Relaxed structures: P6/mmm TiB2(10-12) on P63/mmc NiSb(10-11)

4 cells of TiB2(10-12) on 3 of NiSb(10-11), with [14-5-3] along [1-10-1]; the film is strained by −0.4% and −3.0% in the plane and +0.5% along its normal. The learned potential PET-MAD placed the film on the substrate, for up to three pairs of terminations. DFT then relaxed up to 6 Å on each side of the interface, with the rest of the substrate held and the rest of the film rigid, and the same atoms of each slab alone.

The interface (64 B, 30 Ni, 30 Sb and 32 Ti atoms), relaxed in r2SCAN+rVV10:
156
Lattice="-5.8722 -6.1253 0 5.8722 -6.1253 0 0 0 38.4" pbc="T T F"
Sb -1.961 -6.935 7.107
Sb 1.954 -6.935 7.107
Sb -0.003 -0.81 7.107
Sb -0.002 -9.847 7.564
Ni -3.917 -5.311 7.572
Ni -0.002 -5.311 7.572
Ni 3.913 -5.311 7.572
Sb -1.959 -3.722 7.564
Sb 1.956 -3.722 7.564
Ni -3.92 -7.509 8.783
Ni -0.005 -7.509 8.783
Ni 3.91 -7.509 8.783
Sb -3.916 -5.178 10.01
Sb -0.001 -5.178 10.01
Sb 3.914 -5.178 10.01
Ni -0.002 -9.635 10.189
Ni -1.959 -3.51 10.189
Ni 1.956 -3.51 10.189
Sb -1.96 -7.926 10.391
Sb 1.955 -7.926 10.391
Sb -0.003 -1.801 10.391
Ni -0.001 -11.755 11.629
Ni -1.959 -5.629 11.629
Ni 1.956 -5.629 11.629
Sb 0 -9.442 12.78
Sb -1.957 -3.316 12.78
Sb 1.957 -3.316 12.78
Ni -1.957 -7.754 13.016
Ni 1.957 -7.754 13.016
Ni 0 -1.629 13.016
Sb -3.915 -6.066 13.251
Sb 0 -6.066 13.251
Sb 3.915 -6.066 13.251
Ni -1.957 -9.878 14.428
Ni 1.957 -9.878 14.428
Ni 0 -3.753 14.428
Sb 1.956 -7.658 15.635
Sb -1.953 -7.577 15.66
Sb -0.016 -1.467 15.667
Ni 0.065 -5.923 15.772
Ni 3.855 -5.929 15.788
Ni -3.933 -5.902 15.869
Sb -0.007 -10.336 16.067
Sb -1.964 -4.223 16.056
Sb 1.965 -4.077 16.058
Ni 3.896 -8.078 17.32
Ni -3.913 -7.965 17.346
Ni 0.002 -8.049 17.308
Sb 0.184 -5.603 18.217
Sb 3.739 -5.628 18.249
Ni -0.096 -10.211 18.639
Sb -3.986 -5.748 18.575
Ni -1.93 -4.162 18.634
Ni 1.957 -3.857 18.797
Sb -1.876 -8.406 19.148
Sb 1.958 -8.622 19.164
Sb -0.143 -2.352 19.162
Ni 1.96 -6.205 19.937
Ni 5.267 -6.199 20.01
Ni -1.153 -6.231 20.072
Ti 0.513 -4.261 21.044
Ti 3.508 -4.268 21.026
Ti 0.566 -10.333 21.067
Ti -2.404 -4.211 21.066
B 0.512 -6.518 21.483
B 3.507 -6.517 21.456
B -5.292 -6.486 21.592
B -2.418 -6.483 21.596
B 2.013 -5.775 21.93
B -3.855 -5.74 21.946
B -0.934 -5.751 22.002
B 4.959 -5.756 21.967
Ti -3.857 -8.034 22.426
Ti -0.953 -8.033 22.377
Ti 2.014 -8.04 22.353
Ti -0.894 -1.908 22.362
B -0.919 -10.36 22.822
B -0.927 -4.231 22.837
B 2.014 -4.246 22.79
B -3.858 -4.231 22.855
B -2.393 -9.623 23.262
B 0.546 -9.605 23.279
B -2.392 -3.477 23.28
B 0.548 -3.494 23.267
Ti 0.549 -5.828 23.749
Ti 3.48 -5.829 23.744
Ti -5.325 -5.814 23.782
Ti -2.394 -5.813 23.79
B -2.39 -8.156 24.213
B 0.545 -8.145 24.206
B 3.482 -8.142 24.204
B 0.544 -2.029 24.212
B -3.859 -7.402 24.675
B -0.923 -7.403 24.673
B 2.014 -7.402 24.667
B -0.923 -1.276 24.67
Ti -0.924 -9.733 25.125
Ti 2.013 -9.723 25.133
Ti -0.922 -3.605 25.128
Ti 2.013 -3.61 25.118
B -3.86 -5.933 25.607
B -0.92 -5.932 25.599
B 2.014 -5.93 25.59
B 4.946 -5.931 25.597
B 0.543 -11.308 26.054
B -2.39 -5.182 26.056
B 0.546 -5.183 26.052
B 3.48 -5.183 26.051
Ti -2.391 -7.507 26.521
Ti 0.546 -7.507 26.521
Ti 3.482 -7.507 26.521
Ti 0.545 -1.382 26.521
B 0.545 -9.836 26.971
B -2.392 -3.71 26.971
B 0.544 -3.71 26.971
B 3.481 -3.71 26.971
B -0.923 -9.09 27.43
B 2.013 -9.09 27.43
B -0.923 -2.965 27.43
B 2.013 -2.965 27.43
Ti -3.86 -5.286 27.897
Ti -0.924 -5.286 27.897
Ti 2.012 -5.286 27.897
Ti 4.949 -5.286 27.897
B -3.86 -7.608 28.349
B -0.924 -7.608 28.349
B 2.012 -7.608 28.349
B -0.924 -1.483 28.349
B -2.392 -6.849 28.802
B 0.544 -6.849 28.802
B 3.48 -6.849 28.802
B 0.544 -0.724 28.802
Ti -2.391 -9.221 29.243
Ti 0.545 -9.221 29.243
Ti -2.391 -3.095 29.243
Ti 0.545 -3.095 29.243
B 0.544 -11.498 29.783
B -2.392 -5.373 29.783
B 0.544 -5.373 29.783
B 3.48 -5.373 29.783
B -0.923 -10.755 30.239
B -3.859 -4.629 30.239
B -0.923 -4.629 30.239
B 2.013 -4.629 30.239
Ti -3.86 -7.011 30.637
Ti -0.924 -7.011 30.637
Ti 2.012 -7.011 30.637
Ti 4.948 -7.011 30.637
B -0.923 -9.225 31.071
B 2.014 -9.225 31.071
B -0.923 -3.1 31.071
B 2.014 -3.1 31.071
B -2.391 -8.437 31.366
B 0.545 -8.437 31.366
B 3.482 -8.437 31.366
B 0.545 -2.311 31.366

The strained slab of P6/mmm TiB2(10-12) alone (64 B and 32 Ti atoms), relaxed in r2SCAN+rVV10:
96
Lattice="-5.8722 -6.1253 0 5.8722 -6.1253 0 0 0 24" pbc="T T F"
Ti 0.538 -10.303 6.866
Ti -2.398 -4.178 6.866
Ti 0.538 -4.178 6.866
Ti 3.474 -4.178 6.866
B -5.334 -6.484 7.285
B -2.398 -6.484 7.285
B 0.538 -6.484 7.285
B 3.474 -6.484 7.285
B -3.866 -5.765 7.588
B -0.93 -5.765 7.588
B 2.006 -5.765 7.588
B 4.942 -5.765 7.588
Ti -3.866 -8.031 8.151
Ti -0.93 -8.031 8.151
Ti 2.006 -8.031 8.151
Ti -0.93 -1.906 8.151
B -0.93 -10.385 8.587
B -3.866 -4.26 8.587
B -0.93 -4.26 8.587
B 2.006 -4.26 8.587
B -2.398 -9.624 9.045
B 0.538 -9.624 9.045
B -2.398 -3.499 9.045
B 0.538 -3.499 9.045
Ti -5.334 -5.821 9.544
Ti -2.398 -5.821 9.544
Ti 0.538 -5.821 9.544
Ti 3.474 -5.821 9.544
B -2.398 -8.151 9.98
B 0.538 -8.151 9.98
B 3.474 -8.151 9.98
B 0.538 -2.025 9.98
B -3.866 -7.404 10.441
B -0.93 -7.404 10.441
B 2.006 -7.404 10.441
B -0.93 -1.278 10.441
Ti -0.93 -9.735 10.894
Ti 2.006 -9.735 10.894
Ti -0.93 -3.61 10.894
Ti 2.006 -3.61 10.894
B -3.866 -5.937 11.368
B -0.93 -5.937 11.368
B 2.006 -5.937 11.368
B 4.942 -5.937 11.368
B 0.538 -11.314 11.822
B -2.398 -5.189 11.822
B 0.538 -5.189 11.822
B 3.474 -5.189 11.822
Ti -2.397 -7.516 12.292
Ti 0.539 -7.516 12.292
Ti 3.475 -7.516 12.292
Ti 0.539 -1.391 12.292
B 0.538 -9.845 12.741
B -2.398 -3.719 12.741
B 0.538 -3.719 12.741
B 3.474 -3.719 12.741
B -0.93 -9.099 13.2
B 2.006 -9.099 13.2
B -0.93 -2.974 13.2
B 2.006 -2.974 13.2
Ti -3.867 -5.295 13.667
Ti -0.931 -5.295 13.667
Ti 2.006 -5.295 13.667
Ti 4.942 -5.295 13.667
B -3.867 -7.617 14.119
B -0.931 -7.617 14.119
B 2.005 -7.617 14.119
B -0.931 -1.492 14.119
B -2.399 -6.858 14.573
B 0.537 -6.858 14.573
B 3.473 -6.858 14.573
B 0.537 -0.733 14.573
Ti -2.398 -9.23 15.013
Ti 0.538 -9.23 15.013
Ti -2.398 -3.104 15.013
Ti 0.538 -3.104 15.013
B 0.537 -11.508 15.553
B -2.399 -5.382 15.553
B 0.537 -5.382 15.553
B 3.473 -5.382 15.553
B -0.93 -10.764 16.009
B -3.866 -4.638 16.009
B -0.93 -4.638 16.009
B 2.006 -4.638 16.009
Ti -3.867 -7.02 16.407
Ti -0.931 -7.02 16.407
Ti 2.005 -7.02 16.407
Ti 4.941 -7.02 16.407
B -0.93 -9.234 16.841
B 2.007 -9.234 16.841
B -0.929 -3.109 16.841
B 2.007 -3.109 16.841
B -2.397 -8.446 17.136
B 0.539 -8.446 17.136
B 3.475 -8.446 17.136
B 0.539 -2.32 17.136

The interface (64 B, 30 Ni, 30 Sb and 32 Ti atoms), relaxed in r2SCAN+rVV10:
156
Lattice="-5.8722 -6.1253 0 5.8722 -6.1253 0 0 0 38.4" pbc="T T F"
Sb -1.961 -6.935 7.199
Sb 1.954 -6.935 7.199
Sb -0.003 -0.81 7.199
Sb -0.002 -9.847 7.656
Ni -3.917 -5.311 7.663
Ni -0.002 -5.311 7.663
Ni 3.913 -5.311 7.663
Sb -1.959 -3.722 7.656
Sb 1.956 -3.722 7.656
Ni -3.92 -7.509 8.875
Ni -0.005 -7.509 8.875
Ni 3.91 -7.509 8.875
Sb -3.916 -5.178 10.102
Sb -0.001 -5.178 10.102
Sb 3.914 -5.178 10.102
Ni -0.002 -9.635 10.281
Ni -1.959 -3.51 10.281
Ni 1.956 -3.51 10.281
Sb -1.96 -7.926 10.483
Sb 1.955 -7.926 10.483
Sb -0.003 -1.801 10.483
Ni -0.001 -11.755 11.721
Ni -1.959 -5.629 11.721
Ni 1.956 -5.629 11.721
Sb 0 -9.442 12.872
Sb -1.957 -3.316 12.872
Sb 1.957 -3.316 12.872
Ni -1.957 -7.754 13.108
Ni 1.957 -7.754 13.108
Ni 0 -1.629 13.108
Sb -3.915 -6.066 13.343
Sb 0 -6.066 13.343
Sb 3.915 -6.066 13.343
Ni -1.957 -9.878 14.52
Ni 1.957 -9.878 14.52
Ni 0 -3.753 14.52
Sb -1.979 -7.569 15.695
Sb 1.981 -7.57 15.695
Sb 0.001 -1.457 15.693
Ni 0.001 -5.888 15.849
Ni -3.931 -5.879 15.933
Ni 3.932 -5.879 15.932
Sb 0.001 -10.243 16.163
Sb -1.932 -4.217 16.245
Sb 1.934 -4.217 16.245
Ni 0.001 -7.968 17.304
Ni -3.946 -8.032 17.386
Ni 3.95 -8.031 17.385
Sb 0.004 -5.738 18.392
Sb -3.978 -5.585 18.496
Sb 3.982 -5.584 18.494
Ni 0.003 -9.927 18.853
Sb -2.11 -8.348 19.071
Sb 2.116 -8.348 19.071
Ni -1.817 -4.141 19.148
Sb 0.002 -2.228 19.088
Ni 1.823 -4.14 19.151
Ni 0.008 -0.131 20.6
Ni -2.918 -6.285 20.681
Ni 2.932 -6.285 20.682
B 0.008 -4.082 20.789
B 0.007 -10.24 20.874
B -2.937 -4.085 20.879
B 2.951 -4.086 20.879
B -1.451 -4.827 21.219
B 1.466 -4.827 21.221
B -4.389 -4.815 21.334
B 4.404 -4.816 21.333
Ti -1.447 -8.688 21.712
Ti 1.462 -8.687 21.713
Ti -1.462 -2.53 21.652
Ti 1.477 -2.53 21.651
B -1.435 -6.337 22.145
B 1.45 -6.337 22.146
B -4.392 -6.337 22.201
B 4.407 -6.337 22.201
B -2.916 -7.088 22.639
B 0.007 -7.104 22.563
B 2.931 -7.088 22.639
B 0.008 -0.964 22.642
Ti 0.007 -4.777 23.024
Ti 0.007 -10.915 23.082
Ti -2.916 -4.783 23.084
Ti 2.931 -4.783 23.084
B -2.928 -8.566 23.525
B 0.007 -8.559 23.539
B 2.943 -8.566 23.525
B 0.007 -2.445 23.509
B -1.462 -9.317 23.988
B 1.477 -9.317 23.988
B -1.457 -3.191 23.966
B 1.472 -3.191 23.966
Ti -4.397 -6.998 24.448
Ti -1.458 -6.994 24.436
Ti 1.473 -6.994 24.436
Ti 4.412 -6.998 24.448
B -4.394 -4.661 24.921
B -1.456 -4.663 24.904
B 1.471 -4.663 24.904
B 4.41 -4.661 24.921
B 0.007 -11.535 25.374
B -2.925 -5.412 25.369
B 0.008 -5.415 25.357
B 2.94 -5.412 25.369
Ti 0.007 -9.213 25.832
Ti -2.926 -3.089 25.828
Ti 0.007 -3.091 25.822
Ti 2.941 -3.089 25.828
B -2.928 -6.881 26.294
B 0.008 -6.881 26.294
B 2.944 -6.881 26.294
B 0.008 -0.755 26.294
B -4.396 -7.625 26.741
B -1.46 -7.625 26.741
B 1.476 -7.625 26.741
B 4.412 -7.625 26.741
Ti -4.397 -5.309 27.215
Ti -1.461 -5.309 27.215
Ti 1.476 -5.309 27.215
Ti 4.412 -5.309 27.215
B -1.461 -9.101 27.667
B 1.475 -9.101 27.667
B -1.461 -2.976 27.667
B 1.475 -2.976 27.667
B 0.007 -9.854 28.11
B -2.929 -3.728 28.11
B 0.007 -3.728 28.11
B 2.943 -3.728 28.11
Ti -2.929 -7.519 28.561
Ti 0.007 -7.519 28.561
Ti 2.943 -7.519 28.561
Ti 0.007 -1.393 28.561
B 0.006 -11.325 29.062
B -2.93 -5.2 29.062
B 0.006 -5.2 29.062
B 2.942 -5.2 29.062
B -4.398 -5.956 29.52
B -1.462 -5.956 29.52
B 1.474 -5.956 29.52
B 4.41 -5.956 29.52
Ti -1.461 -9.707 29.945
Ti 1.475 -9.707 29.945
Ti -1.462 -3.582 29.945
Ti 1.475 -3.582 29.945
B -4.397 -7.45 30.558
B -1.461 -7.45 30.558
B 1.475 -7.45 30.558
B 4.411 -7.45 30.558
B -2.928 -8.202 30.822
B 0.008 -8.202 30.822
B 2.944 -8.202 30.822
B 0.008 -2.076 30.822
Ti 0.005 -11.952 31.262
Ti -2.931 -5.827 31.262
Ti 0.005 -5.827 31.262
Ti 2.942 -5.827 31.262

The strained slab of P6/mmm TiB2(10-12) alone (64 B and 32 Ti atoms), relaxed in r2SCAN+rVV10:
96
Lattice="-5.8722 -6.1253 0 5.8722 -6.1253 0 0 0 24" pbc="T T F"
B 0.011 -10.155 6.859
B -2.926 -4.03 6.859
B 0.01 -4.03 6.859
B 2.947 -4.03 6.859
B -4.394 -4.794 7.179
B -1.458 -4.794 7.179
B 1.479 -4.794 7.179
B 4.415 -4.794 7.179
Ti -1.458 -8.698 7.56
Ti 1.478 -8.698 7.56
Ti -1.458 -2.573 7.56
Ti 1.478 -2.572 7.56
B -4.394 -6.337 7.993
B -1.458 -6.337 7.992
B 1.479 -6.337 7.993
B 4.415 -6.337 7.992
B -2.925 -7.085 8.428
B 0.01 -7.085 8.428
B 2.947 -7.085 8.428
B 0.011 -0.96 8.428
Ti 0.01 -10.927 8.964
Ti -2.926 -4.802 8.964
Ti 0.01 -4.802 8.964
Ti 2.947 -4.802 8.964
B -2.926 -8.562 9.383
B 0.01 -8.562 9.383
B 2.947 -8.562 9.383
B 0.01 -2.437 9.383
B -1.458 -9.314 9.859
B 1.479 -9.314 9.859
B -1.458 -3.188 9.859
B 1.479 -3.188 9.859
Ti -4.394 -6.999 10.315
Ti -1.458 -6.999 10.315
Ti 1.479 -6.999 10.315
Ti 4.415 -6.999 10.315
B -4.394 -4.668 10.784
B -1.458 -4.668 10.784
B 1.479 -4.668 10.784
B 4.415 -4.668 10.784
B 0.01 -11.541 11.242
B -2.926 -5.416 11.242
B 0.011 -5.416 11.242
B 2.947 -5.416 11.242
Ti 0.01 -9.214 11.699
Ti -2.926 -3.089 11.699
Ti 0.01 -3.089 11.699
Ti 2.946 -3.089 11.699
B -2.925 -6.885 12.168
B 0.011 -6.885 12.168
B 2.947 -6.885 12.168
B 0.011 -0.76 12.168
B -4.393 -7.63 12.616
B -1.457 -7.63 12.616
B 1.479 -7.63 12.616
B 4.415 -7.63 12.616
Ti -4.394 -5.314 13.09
Ti -1.458 -5.314 13.09
Ti 1.478 -5.314 13.09
Ti 4.415 -5.314 13.09
B -1.458 -9.106 13.542
B 1.478 -9.106 13.542
B -1.458 -2.98 13.542
B 1.478 -2.98 13.542
B 0.01 -9.858 13.985
B -2.926 -3.733 13.985
B 0.01 -3.733 13.985
B 2.946 -3.733 13.985
Ti -2.926 -7.523 14.436
Ti 0.01 -7.523 14.436
Ti 2.946 -7.523 14.436
Ti 0.01 -1.398 14.436
B 0.009 -11.33 14.937
B -2.927 -5.205 14.937
B 0.009 -5.205 14.937
B 2.945 -5.205 14.937
B -4.395 -5.961 15.395
B -1.459 -5.961 15.395
B 1.477 -5.961 15.395
B 4.413 -5.961 15.395
Ti -1.459 -9.712 15.82
Ti 1.478 -9.712 15.82
Ti -1.459 -3.586 15.82
Ti 1.477 -3.586 15.82
B -4.394 -7.455 16.433
B -1.458 -7.455 16.433
B 1.478 -7.455 16.433
B 4.414 -7.455 16.433
B -2.925 -8.207 16.697
B 0.011 -8.207 16.697
B 2.947 -8.207 16.697
B 0.011 -2.081 16.697
Ti 0.008 -11.957 17.137
Ti -2.928 -5.832 17.137
Ti 0.008 -5.832 17.137
Ti 2.944 -5.832 17.137

The interface (64 B, 30 Ni, 30 Sb and 32 Ti atoms), relaxed in r2SCAN+rVV10:
156
Lattice="-5.8722 -6.1253 0 5.8722 -6.1253 0 0 0 38.4" pbc="T T F"
Ni -1.959 -9.238 6.966
Ni 1.956 -9.238 6.966
Ni -0.002 -3.113 6.966
Sb -1.959 -6.927 7.681
Sb 1.956 -6.927 7.681
Sb -0.001 -0.802 7.681
Ni -3.916 -5.364 8.14
Ni -0.001 -5.364 8.14
Ni 3.914 -5.364 8.14
Sb -0.002 -9.838 8.255
Sb -1.959 -3.713 8.255
Sb 1.956 -3.713 8.255
Ni -3.92 -7.491 9.435
Ni -0.005 -7.491 9.435
Ni 3.91 -7.491 9.435
Sb -3.915 -5.192 10.654
Sb 0 -5.192 10.654
Sb 3.914 -5.192 10.654
Ni 0 -9.617 10.841
Ni -1.958 -3.491 10.841
Ni 1.957 -3.491 10.841
Sb -1.959 -7.927 11.051
Sb 1.956 -7.927 11.051
Sb -0.002 -1.802 11.051
Ni 0 -11.755 12.249
Ni -1.957 -5.63 12.249
Ni 1.957 -5.63 12.249
Sb 0 -9.442 13.426
Sb -1.957 -3.316 13.426
Sb 1.957 -3.316 13.426
Ni -1.957 -7.754 13.661
Ni 1.957 -7.754 13.661
Ni 0 -1.629 13.661
Sb -3.915 -6.066 13.896
Sb 0 -6.066 13.896
Sb 3.915 -6.066 13.896
Ni 1.964 -9.879 15.037
Ni -0.005 -3.753 15.037
Ni -1.956 -9.867 15.055
Sb -1.955 -7.539 16.24
Sb 1.976 -7.622 16.301
Sb -0.012 -1.497 16.301
Ni 3.918 -5.923 16.45
Ni -3.943 -5.857 16.46
Ni 0.033 -5.857 16.458
Sb -0.025 -10.274 16.686
Sb -1.955 -4.176 16.702
Sb 1.988 -4.149 16.686
Ni -3.886 -8.017 17.889
Ni -0.021 -8.016 17.887
Ni 3.919 -8.135 18.068
Sb 3.923 -5.655 18.948
Sb -4.083 -5.631 18.934
Sb 0.182 -5.632 18.931
Ni -0.112 -10.114 19.417
Ni 2.085 -3.99 19.418
Sb -1.951 -8.395 19.568
Sb 1.994 -8.71 19.773
Sb -0.023 -2.585 19.773
Ni -1.946 -4.483 20.099
Ti 2.414 -6.383 21.171
Ti 5.443 -6.38 21.17
Ti -3.377 -6.573 21.295
Ti -0.511 -6.576 21.295
B -0.456 -10.319 21.588
B 2.441 -4.195 21.588
B -3.387 -4.256 21.666
B -0.501 -4.257 21.665
B 1.014 -11.073 22.064
B -1.944 -4.986 22.133
B 0.971 -4.949 22.063
B 3.929 -4.911 22.054
Ti -1.943 -2.665 22.518
Ti -1.943 -8.799 22.59
Ti 1.005 -8.796 22.557
Ti 0.981 -2.671 22.555
B 3.929 -6.441 22.933
B 0.992 -6.45 22.99
B -4.879 -6.45 22.99
B -1.943 -6.466 23.051
B 2.467 -7.195 23.416
B -0.481 -1.069 23.416
B -3.419 -7.218 23.471
B -0.467 -7.218 23.471
Ti -0.473 -10.989 23.902
Ti -3.409 -4.878 23.931
Ti -0.477 -4.878 23.93
Ti 2.459 -4.863 23.902
B -3.415 -8.681 24.388
B -0.471 -8.681 24.389
B 2.467 -8.666 24.364
B -0.481 -2.54 24.363
B -1.943 -9.427 24.844
B 1 -9.422 24.833
B -1.943 -3.29 24.826
B 0.987 -3.297 24.833
Ti -4.888 -7.093 25.29
Ti -1.943 -7.1 25.305
Ti 1.002 -7.094 25.29
Ti 3.929 -7.083 25.271
B 0.993 -10.895 25.757
B -1.943 -4.764 25.759
B 0.993 -4.769 25.757
B 3.929 -4.773 25.752
B -0.475 -11.643 26.211
B -3.411 -5.516 26.216
B -0.476 -5.516 26.216
B 2.461 -5.517 26.211
Ti -0.474 -9.317 26.684
Ti 2.462 -9.317 26.684
Ti -0.474 -3.192 26.684
Ti 2.462 -3.192 26.684
B -3.411 -6.989 27.134
B -0.475 -6.989 27.134
B 2.461 -6.989 27.134
B -0.475 -0.863 27.134
B -1.943 -7.734 27.593
B 0.993 -7.734 27.593
B 3.929 -7.734 27.593
B 0.993 -1.609 27.593
Ti -4.88 -5.413 28.06
Ti -1.944 -5.413 28.06
Ti 0.993 -5.413 28.06
Ti 3.929 -5.413 28.06
B -1.944 -9.216 28.511
B 0.992 -9.216 28.511
B -1.944 -3.091 28.511
B 0.992 -3.091 28.511
B -0.476 -9.975 28.965
B -3.412 -3.85 28.965
B -0.476 -3.85 28.965
B 2.46 -3.85 28.965
Ti -3.411 -7.604 29.405
Ti -0.475 -7.604 29.405
Ti 2.461 -7.604 29.405
Ti -0.475 -1.478 29.405
B -0.476 -11.451 29.946
B -3.412 -5.326 29.946
B -0.476 -5.326 29.946
B 2.46 -5.326 29.946
B -4.879 -6.07 30.402
B -1.943 -6.07 30.402
B 0.993 -6.07 30.402
B 3.929 -6.07 30.402
Ti -1.944 -9.813 30.799
Ti 0.992 -9.813 30.799
Ti -1.944 -3.688 30.799
Ti 0.992 -3.688 30.799
B -1.942 -7.599 31.233
B 0.994 -7.599 31.233
B 3.93 -7.599 31.233
B 0.994 -1.474 31.233
B -3.411 -8.387 31.528
B -0.474 -8.387 31.528
B 2.462 -8.387 31.528
B -0.474 -2.262 31.528
